Relaxed structures: P6/mmm LaCu2(0001) on I4/mmm Sr4P2O(101)

8 cells of LaCu2(0001) on 3 of Sr4P2O(101), with [14-50] along [1-3-1]; the film is strained by −2.8% and −3.0% in the plane and +4.8% along its normal. The learned potential PET-MAD placed the film on the substrate, for up to three pairs of terminations. DFT then relaxed up to 6 Å on each side of the interface, with the rest of the substrate held and the rest of the film rigid, and the same atoms of each slab alone.

The interface (48 Cu, 24 La, 15 O, 30 P and 60 Sr atoms), relaxed in r2SCAN+rVV10:
177
Lattice="-7.194 -8.3265 0 7.194 -8.3265 0 0 0 48" pbc="T T F"
Sr -2.403 -9.944 7.455
Sr 2.393 -9.944 7.455
Sr -0.005 -1.618 7.455
O -4.801 -9.344 7.607
O -0.005 -9.344 7.607
O 4.791 -9.344 7.607
Sr -4.802 -7.223 8.738
Sr -0.006 -7.223 8.738
Sr 4.79 -7.223 8.738
P -2.398 -12.559 9.356
P 2.398 -12.559 9.356
P 0 -4.233 9.356
Sr -4.796 -10.686 9.653
Sr 0 -10.686 9.653
Sr 4.796 -10.686 9.653
P -2.403 -8.358 10.373
P 2.393 -8.358 10.373
P -0.005 -0.031 10.373
Sr -0.002 -13.772 11.359
Sr -2.4 -5.445 11.359
Sr 2.396 -5.445 11.359
Sr -2.399 -11.054 12.077
Sr 2.397 -11.054 12.077
O -4.796 -11.044 12.077
O 0 -11.044 12.077
O 4.795 -11.044 12.077
Sr -0.001 -2.728 12.077
Sr -4.796 -8.455 12.866
Sr 0 -8.455 12.866
Sr 4.796 -8.455 12.866
P -4.796 -5.556 13.738
P 0 -5.556 13.738
P 4.796 -5.556 13.738
Sr 0 -11.819 14.359
Sr -2.398 -3.492 14.359
Sr 2.398 -3.492 14.359
P -2.398 -9.755 14.979
P 2.398 -9.755 14.979
P 0 -1.429 14.979
Sr 0 -15.182 15.851
Sr -2.398 -6.856 15.851
Sr 2.398 -6.856 15.851
Sr -2.398 -12.509 16.655
O 0 -12.509 16.655
Sr 2.398 -12.509 16.655
O -2.398 -4.183 16.655
Sr 0 -4.183 16.655
O 2.398 -4.183 16.655
Sr -4.796 -9.837 17.459
Sr 0 -9.837 17.459
Sr 4.796 -9.837 17.459
P -4.796 -6.937 18.331
P 0 -6.937 18.331
P 4.796 -6.937 18.331
Sr 0 -13.2 18.952
Sr -2.398 -4.874 18.952
Sr 2.398 -4.873 18.952
P -2.398 -11.136 19.572
P 2.398 -11.136 19.572
P 0 -2.81 19.572
Sr 0 -16.563 20.444
Sr -2.398 -8.237 20.444
Sr 2.398 -8.237 20.444
O 0 -13.891 21.248
Sr -4.796 -5.564 21.248
O -2.398 -5.564 21.248
Sr 0 -5.564 21.248
O 2.398 -5.564 21.248
Sr 4.796 -5.564 21.248
Sr 0 -11.218 22.052
Sr -2.398 -2.891 22.052
Sr 2.398 -2.891 22.052
P -4.796 -8.318 22.924
P 0 -8.318 22.924
P 4.796 -8.318 22.924
Sr 0 -14.581 23.544
Sr -2.398 -6.255 23.544
Sr 2.398 -6.255 23.544
P -2.412 -12.484 24.137
P 2.404 -12.482 24.117
P -0.013 -4.185 24.089
Sr -2.535 -9.554 24.921
Sr 2.54 -9.554 25.008
Sr -0.047 -1.22 24.982
Sr 0.004 -7.098 25.825
O 0.012 -15.075 25.948
Sr -4.807 -6.931 25.864
O -2.387 -6.873 25.893
O 2.39 -6.873 25.92
Sr 4.816 -6.905 25.934
Sr 2.209 -4.303 26.339
Sr -2.321 -4.286 26.406
Sr 0.058 -12.59 26.525
P -4.93 -9.671 27.097
P 4.831 -9.677 27.187
P -0.015 -9.654 27.552
Sr -2.35 -7.388 28.301
Sr 2.367 -7.391 28.401
Sr 0.1 -15.698 28.456
P 0.036 -5.389 28.463
P -2.314 -13.802 28.622
P 2.46 -13.766 28.615
Sr -2.737 -10.938 28.604
Sr -0.01 -2.492 28.913
Sr 2.658 -10.84 28.973
Cu -0.342 -9.369 29.849
Cu 1.372 -4.88 30.428
Cu -1.098 -12.902 30.474
Cu -4.418 -6.89 30.538
Cu -1.142 -5.165 30.509
Cu 1.392 -13.118 30.637
Cu 4.933 -6.799 30.552
Cu -4.626 -11.044 31.041
Cu -5.752 -8.884 31.007
Cu 6.115 -8.934 31.042
Cu -2.004 -7.835 31.066
Cu -2.127 -10.397 31.215
Cu -2.183 -2.911 31.199
Cu 1.536 -9.015 31.302
Cu 2.597 -6.833 31.27
Cu 2.611 -11.183 31.874
La 3.875 -4.715 32.72
La 0.144 -15.102 32.753
La 0.135 -6.846 32.799
La -3.312 -5.173 32.755
La 0.178 -2.861 32.846
La 0.029 -11.102 32.876
La 3.936 -8.862 32.934
La -3.615 -8.933 33.075
Cu 2.583 -11.098 34.582
Cu 1.378 -13.14 34.833
Cu 1.386 -8.987 34.755
Cu 2.576 -6.889 34.787
Cu 1.381 -4.847 34.847
Cu -2.225 -2.798 34.785
Cu -1.028 -13.126 34.897
Cu -4.672 -11.091 34.874
Cu -2.272 -11.062 34.894
Cu -5.899 -8.995 34.884
Cu -1.027 -8.987 34.874
Cu 6.141 -8.993 34.869
Cu -4.687 -6.903 34.948
Cu -2.241 -6.931 34.944
Cu 4.985 -6.862 34.892
Cu -1.023 -4.865 34.894
La 0.154 -15.243 36.853
La 0.154 -11.08 36.853
La -3.442 -8.998 36.853
La 3.751 -8.998 36.853
La 0.154 -6.917 36.853
La -3.442 -4.835 36.853
La 3.751 -4.835 36.853
La 0.154 -2.754 36.853
Cu -1.037 -13.161 38.911
Cu 1.362 -13.16 38.915
Cu -4.634 -11.079 38.911
Cu -2.235 -11.079 38.915
Cu 2.56 -11.079 38.911
Cu -5.832 -8.997 38.915
Cu -1.037 -8.998 38.911
Cu 1.362 -8.997 38.915
Cu 6.157 -8.998 38.911
Cu -4.634 -6.916 38.911
Cu -2.235 -6.915 38.915
Cu 2.56 -6.916 38.911
Cu 4.959 -6.915 38.915
Cu -1.037 -4.834 38.911
Cu 1.362 -4.834 38.915
Cu -2.235 -2.752 38.915
La 0.161 -15.246 40.646
La 0.161 -11.083 40.646
La -3.436 -9.001 40.646
La 3.758 -9.001 40.646
La 0.161 -6.92 40.646
La -3.436 -4.838 40.646
La 3.758 -4.838 40.646
La 0.161 -2.756 40.646

The strained slab of P6/mmm LaCu2(0001) alone (48 Cu and 24 La atoms), relaxed in r2SCAN+rVV10:
72
Lattice="-7.194 -8.3265 0 7.194 -8.3265 0 0 0 23.04" pbc="T T F"
Cu -1.051 -13.152 6.632
Cu 1.351 -13.151 6.632
Cu -4.647 -11.071 6.632
Cu -2.244 -11.069 6.632
Cu 2.548 -11.071 6.633
Cu -5.84 -8.989 6.632
Cu -1.049 -8.988 6.631
Cu 1.354 -8.989 6.632
Cu 6.145 -8.988 6.632
Cu -4.648 -6.906 6.632
Cu -2.245 -6.908 6.631
Cu 2.546 -6.906 6.633
Cu 4.949 -6.907 6.632
Cu -1.052 -4.826 6.632
Cu 1.351 -4.825 6.632
Cu -2.244 -2.742 6.632
La 0.151 -15.233 8.538
La 0.152 -11.07 8.538
La -3.445 -8.988 8.537
La 3.749 -8.988 8.538
La 0.151 -6.907 8.537
La -3.445 -4.825 8.537
La 3.748 -4.825 8.538
La 0.151 -2.744 8.538
Cu -1.048 -13.153 10.554
Cu 1.353 -13.153 10.553
Cu -4.646 -11.071 10.553
Cu -2.244 -11.071 10.553
Cu 2.549 -11.071 10.553
Cu -5.841 -8.989 10.553
Cu -1.048 -8.989 10.553
Cu 1.353 -8.99 10.553
Cu 6.146 -8.989 10.553
Cu -4.646 -6.908 10.553
Cu -2.244 -6.908 10.553
Cu 2.548 -6.908 10.553
Cu 4.95 -6.908 10.554
Cu -1.048 -4.827 10.553
Cu 1.353 -4.826 10.553
Cu -2.244 -2.745 10.553
La 0.154 -15.235 12.556
La 0.154 -11.072 12.556
La -3.443 -8.99 12.556
La 3.751 -8.99 12.556
La 0.154 -6.909 12.556
La -3.443 -4.827 12.556
La 3.751 -4.827 12.556
La 0.154 -2.745 12.556
Cu -1.037 -13.153 14.614
Cu 1.362 -13.152 14.618
Cu -4.634 -11.071 14.614
Cu -2.235 -11.07 14.618
Cu 2.56 -11.071 14.614
Cu -5.832 -8.989 14.618
Cu -1.037 -8.989 14.614
Cu 1.362 -8.989 14.618
Cu 6.157 -8.989 14.614
Cu -4.634 -6.908 14.614
Cu -2.235 -6.907 14.618
Cu 2.56 -6.908 14.614
Cu 4.959 -6.907 14.618
Cu -1.037 -4.826 14.614
Cu 1.362 -4.826 14.618
Cu -2.235 -2.744 14.618
La 0.161 -15.238 16.349
La 0.161 -11.075 16.349
La -3.436 -8.993 16.349
La 3.758 -8.993 16.349
La 0.161 -6.912 16.349
La -3.436 -4.83 16.349
La 3.758 -4.83 16.349
La 0.161 -2.748 16.349

The interface (48 Cu, 24 La, 15 O, 30 P and 60 Sr atoms), relaxed in r2SCAN+rVV10:
177
Lattice="-7.194 -8.3265 0 7.194 -8.3265 0 0 0 48" pbc="T T F"
Sr -4.81 -7.118 7.333
Sr -0.014 -7.118 7.333
Sr 4.782 -7.118 7.333
P -2.397 -12.734 8.019
P 2.399 -12.734 8.019
Sr -4.794 -10.847 7.963
Sr 0.002 -10.847 7.963
Sr 4.798 -10.847 7.963
P 0.001 -4.408 8.019
P -2.411 -8.417 8.779
P 2.385 -8.417 8.779
P -0.013 -0.091 8.779
Sr -0.004 -13.84 9.927
Sr -2.402 -5.514 9.927
Sr 2.394 -5.514 9.927
O -4.798 -11.063 10.451
Sr -2.399 -11.095 10.513
O -0.001 -11.063 10.451
Sr 2.397 -11.095 10.513
O 4.795 -11.063 10.451
Sr -0.001 -2.768 10.513
Sr -4.798 -8.538 11.273
Sr -0.002 -8.538 11.273
Sr 4.794 -8.538 11.273
P -4.796 -5.556 12.196
P 0 -5.556 12.196
P 4.796 -5.556 12.196
Sr 0 -11.819 12.816
Sr -2.398 -3.492 12.816
Sr 2.398 -3.492 12.816
P -2.398 -9.755 13.437
P 2.398 -9.755 13.437
P 0 -1.429 13.437
Sr 0 -15.182 14.309
Sr -2.398 -6.856 14.309
Sr 2.398 -6.856 14.309
Sr -2.398 -12.509 15.112
O 0 -12.509 15.112
Sr 2.398 -12.509 15.112
O -2.398 -4.183 15.112
Sr 0 -4.183 15.112
O 2.398 -4.183 15.112
Sr -4.796 -9.837 15.916
Sr 0 -9.837 15.916
Sr 4.796 -9.837 15.916
P -4.796 -6.937 16.788
P 0 -6.937 16.788
P 4.796 -6.937 16.788
Sr 0 -13.2 17.409
Sr -2.398 -4.874 17.409
Sr 2.398 -4.873 17.409
P -2.398 -11.136 18.029
P 2.398 -11.136 18.029
P 0 -2.81 18.029
Sr 0 -16.563 18.901
Sr -2.398 -8.237 18.901
Sr 2.398 -8.237 18.901
O 0 -13.891 19.705
Sr -4.796 -5.564 19.705
O -2.398 -5.564 19.705
Sr 0 -5.564 19.705
O 2.398 -5.564 19.705
Sr 4.796 -5.564 19.705
Sr 0 -11.218 20.509
Sr -2.398 -2.891 20.509
Sr 2.398 -2.891 20.509
P -4.796 -8.318 21.381
P 0 -8.318 21.381
P 4.796 -8.318 21.381
Sr 0 -14.581 22.002
Sr -2.398 -6.255 22.002
Sr 2.398 -6.255 22.002
P -2.398 -12.518 22.622
P 2.398 -12.518 22.622
P 0 -4.191 22.622
Sr -2.398 -9.618 23.494
Sr 2.398 -9.618 23.494
Sr 0 -1.292 23.494
Sr 0.007 -6.994 24.25
O -0.002 -15.399 24.282
O -2.399 -7.074 24.267
O 2.403 -7.132 24.259
Sr -4.805 -6.999 24.281
Sr 4.801 -6.985 24.252
Sr -0.024 -12.577 25.021
Sr -2.358 -4.237 25.011
Sr 2.401 -4.227 25.1
P 0.006 -9.682 26.002
P 4.795 -9.685 26.05
P -4.782 -9.679 26.078
Sr 2.439 -7.511 26.616
Sr -2.401 -7.424 26.637
Sr -0.04 -15.741 26.699
P -2.423 -13.803 26.93
P 0.017 -5.425 26.879
P 2.392 -13.861 26.98
Sr 2.431 -10.977 27.76
Sr -2.31 -10.902 27.861
Sr -0.066 -2.546 27.901
Sr 0.036 -7.847 28.715
O 2.331 -8.757 28.82
O -2.317 -8.591 28.82
Sr -4.746 -8.109 28.808
Sr 4.697 -7.947 28.948
O -0.038 -0.244 28.861
Cu 1.887 -9.653 30.502
Cu -2.196 -8.286 30.745
Cu 1.387 -14.11 30.753
Cu 0.547 -11.773 30.817
Cu -7.05 -8.284 30.761
Cu 0.426 -4.225 30.83
Cu -1.995 -4.072 30.791
Cu -1.851 -12.417 30.897
Cu -3.372 -6.053 30.915
Cu -3.282 -10.447 31.018
Cu 1.515 -2.059 30.967
Cu 4.15 -10.26 31.118
Cu 1.612 -6.297 31.115
Cu 4.026 -6.089 31.341
Cu 0.17 -8.271 31.543
Cu 5.192 -8.184 31.933
La 2.741 -12.259 32.787
La -4.534 -8.144 32.848
La -0.983 -6.104 32.926
La 2.736 -4.045 32.919
La -0.719 -2.15 32.946
La -0.62 -14.296 32.952
La -0.943 -10.361 32.989
La 2.634 -8.233 33.11
Cu 5.193 -8.208 34.715
Cu -3.273 -10.288 34.95
Cu 3.968 -10.289 34.949
Cu -6.81 -8.197 34.948
Cu -2.13 -8.194 34.939
Cu 0.266 -8.206 34.937
Cu -3.276 -6.097 34.922
Cu 3.971 -6.128 34.923
Cu 1.562 -14.422 34.979
Cu -2.055 -12.368 34.996
Cu 0.372 -12.342 35.002
Cu 1.544 -10.282 35.02
Cu 1.538 -6.13 34.993
Cu 0.348 -4.067 35.012
Cu -2.07 -4.046 34.962
Cu 1.544 -1.968 34.966
La -0.852 -14.449 36.961
La 2.745 -12.367 36.961
La -0.852 -10.286 36.961
La -4.449 -8.204 36.961
La 2.745 -8.204 36.961
La -0.852 -6.122 36.961
La 2.745 -4.041 36.961
La -0.852 -1.959 36.961
Cu 1.553 -14.448 39.019
Cu -2.044 -12.367 39.019
Cu 0.356 -12.366 39.023
Cu -3.242 -10.284 39.023
Cu 1.553 -10.285 39.019
Cu 3.952 -10.284 39.023
Cu -6.838 -8.203 39.023
Cu -2.044 -8.203 39.019
Cu 0.356 -8.203 39.023
Cu 5.15 -8.203 39.019
Cu -3.242 -6.121 39.023
Cu 1.553 -6.122 39.019
Cu 3.952 -6.121 39.023
Cu -2.044 -4.04 39.019
Cu 0.356 -4.039 39.023
Cu 1.553 -1.958 39.019
La -0.845 -14.452 40.754
La 2.752 -12.37 40.754
La -0.845 -10.289 40.754
La -4.442 -8.207 40.754
La 2.752 -8.207 40.754
La -0.846 -6.125 40.754
La 2.752 -4.044 40.754
La -0.846 -1.962 40.754

The interface (48 Cu, 24 La, 15 O, 30 P and 60 Sr atoms), relaxed in r2SCAN+rVV10:
177
Lattice="-7.194 -8.3265 0 7.194 -8.3265 0 0 0 48" pbc="T T F"
Sr -2.403 -9.944 7.171
Sr 2.393 -9.944 7.171
Sr -0.005 -1.618 7.171
O -4.801 -9.344 7.322
O -0.005 -9.344 7.322
O 4.791 -9.344 7.322
Sr -4.802 -7.223 8.453
Sr -0.006 -7.223 8.453
Sr 4.79 -7.223 8.453
P -2.398 -12.559 9.071
P 2.398 -12.559 9.071
P 0 -4.233 9.071
Sr -4.796 -10.686 9.368
Sr 0 -10.686 9.368
Sr 4.796 -10.686 9.368
P -2.403 -8.358 10.089
P 2.393 -8.358 10.089
P -0.005 -0.031 10.089
Sr -0.002 -13.772 11.074
Sr -2.4 -5.445 11.074
Sr 2.396 -5.445 11.074
Sr -2.399 -11.054 11.792
Sr 2.397 -11.054 11.792
O -4.796 -11.044 11.793
O 0 -11.044 11.793
O 4.795 -11.044 11.793
Sr -0.001 -2.728 11.792
Sr -4.796 -8.455 12.582
Sr 0 -8.455 12.582
Sr 4.796 -8.455 12.582
P -4.796 -5.556 13.454
P 0 -5.556 13.454
P 4.796 -5.556 13.454
Sr 0 -11.819 14.074
Sr -2.398 -3.492 14.074
Sr 2.398 -3.492 14.074
P -2.398 -9.755 14.695
P 2.398 -9.755 14.695
P 0 -1.429 14.695
Sr 0 -15.182 15.567
Sr -2.398 -6.856 15.567
Sr 2.398 -6.856 15.567
Sr -2.398 -12.509 16.371
O 0 -12.509 16.371
Sr 2.398 -12.509 16.371
O -2.398 -4.183 16.371
Sr 0 -4.183 16.371
O 2.398 -4.183 16.371
Sr -4.796 -9.837 17.174
Sr 0 -9.837 17.174
Sr 4.796 -9.837 17.174
P -4.796 -6.937 18.047
P 0 -6.937 18.047
P 4.796 -6.937 18.047
Sr 0 -13.2 18.667
Sr -2.398 -4.874 18.667
Sr 2.398 -4.873 18.667
P -2.398 -11.136 19.288
P 2.398 -11.136 19.288
P 0 -2.81 19.288
Sr 0 -16.563 20.16
Sr -2.398 -8.237 20.16
Sr 2.398 -8.237 20.16
O 0 -13.891 20.963
Sr -4.796 -5.564 20.963
O -2.398 -5.564 20.963
Sr 0 -5.564 20.963
O 2.398 -5.564 20.963
Sr 4.796 -5.564 20.963
Sr 0 -11.218 21.767
Sr -2.398 -2.891 21.767
Sr 2.398 -2.891 21.767
P -4.796 -8.318 22.639
P 0 -8.318 22.639
P 4.796 -8.318 22.639
Sr 0 -14.581 23.26
Sr -2.398 -6.255 23.26
Sr 2.398 -6.255 23.26
P -2.425 -12.494 23.791
P 2.391 -12.502 23.895
P 0.013 -4.156 23.858
Sr 2.317 -9.558 24.641
Sr -2.457 -9.533 24.658
Sr 0.142 -1.211 24.717
Sr 4.79 -7.085 25.529
Sr 0.027 -6.949 25.558
O 2.411 -6.899 25.616
O -0.002 -15.14 25.662
O -2.377 -6.772 25.654
Sr -4.781 -6.843 25.76
Sr -0.223 -12.575 25.975
Sr -2.241 -4.269 26.198
Sr 2.451 -4.303 26.152
P -0.056 -9.694 26.826
P -4.735 -9.65 27
P 4.822 -9.655 27.203
Sr -2.215 -7.541 28.009
Sr -0.132 -15.596 28.099
P -2.472 -13.716 28.141
Sr 2.465 -7.411 28.063
Sr 2.278 -10.963 28.273
P 0.07 -5.417 28.416
Sr -2.339 -10.884 28.573
Sr 0.107 -2.445 28.565
P -4.65 -5.598 28.731
La -5.146 -7.832 30.947
La 1.739 -4.249 30.93
La 4.765 -9.84 31.027
La -2.002 -5.55 31.005
La -2.092 -14.176 31.147
La 1.483 -12.348 31.321
La 1.22 -8.078 31.476
La -2.039 -9.828 31.748
Cu 0.404 -1.767 31.829
Cu 6.438 -8.108 32.689
Cu -0.801 -3.617 32.714
Cu -4.631 -10.082 32.95
Cu 0.34 -14.331 33.001
Cu -3.306 -12.159 33.041
Cu 3.966 -12.052 33.005
Cu -0.873 -12.204 33.15
Cu 3.961 -7.982 33.054
Cu 2.708 -5.955 33.063
Cu -4.407 -5.847 33.104
Cu 0.273 -5.798 33.072
Cu 2.677 -10.045 33.186
Cu -3.324 -7.928 33.314
Cu 0.293 -10.081 33.386
Cu -0.918 -7.846 33.411
La 5.179 -10.03 34.946
La -2.042 -14.281 35.025
La -5.738 -8.033 34.975
La 1.498 -3.821 34.953
La 1.521 -12.201 35.109
La -2.091 -5.758 35.057
La -2.16 -10.117 35.181
La 1.541 -7.95 35.173
Cu 0.313 -14.219 37.084
Cu -3.284 -12.137 37.084
Cu -0.884 -12.137 37.09
Cu -4.481 -10.055 37.09
Cu 0.313 -10.056 37.084
Cu 2.713 -10.055 37.09
Cu -3.284 -7.974 37.084
Cu -0.884 -7.974 37.09
Cu 3.91 -7.974 37.084
Cu 6.31 -7.974 37.09
Cu -4.481 -5.892 37.09
Cu 0.313 -5.893 37.084
Cu 2.713 -5.892 37.09
Cu -3.284 -3.811 37.084
Cu -0.884 -3.811 37.09
Cu 0.313 -1.729 37.084
La -2.077 -14.216 39.094
La 1.52 -12.135 39.094
La -2.077 -10.053 39.094
La 5.117 -10.053 39.094
La -5.674 -7.972 39.094
La 1.52 -7.972 39.094
La -2.077 -5.89 39.094
La 1.52 -3.808 39.094
Cu 0.32 -14.214 40.964
Cu -3.277 -12.133 40.964
Cu -0.877 -12.133 40.966
Cu -4.474 -10.051 40.966
Cu 0.32 -10.051 40.964
Cu 2.719 -10.051 40.966
Cu -3.277 -7.969 40.964
Cu -0.878 -7.969 40.966
Cu 3.917 -7.969 40.964
Cu 6.316 -7.969 40.966
Cu -4.474 -5.888 40.966
Cu 0.32 -5.888 40.964
Cu 2.72 -5.888 40.966
Cu -3.277 -3.806 40.964
Cu -0.878 -3.806 40.966
Cu 0.32 -1.724 40.964

The strained slab of P6/mmm LaCu2(0001) alone (48 Cu and 24 La atoms), relaxed in r2SCAN+rVV10:
72
Lattice="-7.194 -8.3265 0 7.194 -8.3265 0 0 0 23.04" pbc="T T F"
La -2.077 -14.209 6.664
La 1.52 -12.127 6.666
La -2.076 -10.046 6.666
La 5.117 -10.046 6.664
La -5.674 -7.964 6.665
La 1.519 -7.965 6.666
La -2.077 -5.883 6.665
La 1.521 -3.801 6.664
Cu 0.321 -14.208 8.428
Cu -3.276 -12.127 8.428
Cu -0.879 -12.127 8.43
Cu -4.476 -10.045 8.429
Cu 0.321 -10.045 8.431
Cu 2.718 -10.045 8.429
Cu -3.277 -7.964 8.429
Cu -0.879 -7.963 8.43
Cu 3.917 -7.963 8.428
Cu 6.315 -7.963 8.428
Cu -4.476 -5.882 8.429
Cu 0.321 -5.882 8.429
Cu 2.718 -5.882 8.428
Cu -3.276 -3.8 8.429
Cu -0.879 -3.8 8.428
Cu 0.321 -1.719 8.428
La -2.08 -14.207 10.429
La 1.518 -12.126 10.43
La -2.08 -10.044 10.43
La 5.115 -10.044 10.429
La -5.677 -7.963 10.429
La 1.518 -7.962 10.43
La -2.08 -5.881 10.429
La 1.517 -3.799 10.429
Cu 0.323 -14.204 12.46
Cu -3.274 -12.122 12.46
Cu -0.874 -12.122 12.466
Cu -4.471 -10.04 12.466
Cu 0.323 -10.041 12.46
Cu 2.722 -10.04 12.466
Cu -3.274 -7.959 12.46
Cu -0.875 -7.959 12.466
Cu 3.92 -7.959 12.46
Cu 6.319 -7.959 12.466
Cu -4.471 -5.877 12.466
Cu 0.323 -5.878 12.46
Cu 2.722 -5.877 12.466
Cu -3.274 -3.796 12.46
Cu -0.875 -3.795 12.466
Cu 0.323 -1.714 12.46
La -2.067 -14.201 14.47
La 1.53 -12.12 14.47
La -2.067 -10.038 14.47
La 5.127 -10.038 14.47
La -5.664 -7.957 14.47
La 1.53 -7.957 14.47
La -2.067 -5.875 14.47
La 1.53 -3.793 14.47
Cu 0.33 -14.199 16.34
Cu -3.267 -12.118 16.34
Cu -0.868 -12.117 16.342
Cu -4.465 -10.036 16.342
Cu 0.33 -10.036 16.34
Cu 2.729 -10.036 16.342
Cu -3.267 -7.954 16.34
Cu -0.868 -7.954 16.342
Cu 3.927 -7.954 16.34
Cu 6.326 -7.954 16.342
Cu -4.465 -5.873 16.342
Cu 0.33 -5.873 16.34
Cu 2.729 -5.873 16.342
Cu -3.267 -3.791 16.34
Cu -0.868 -3.791 16.342
Cu 0.33 -1.709 16.34
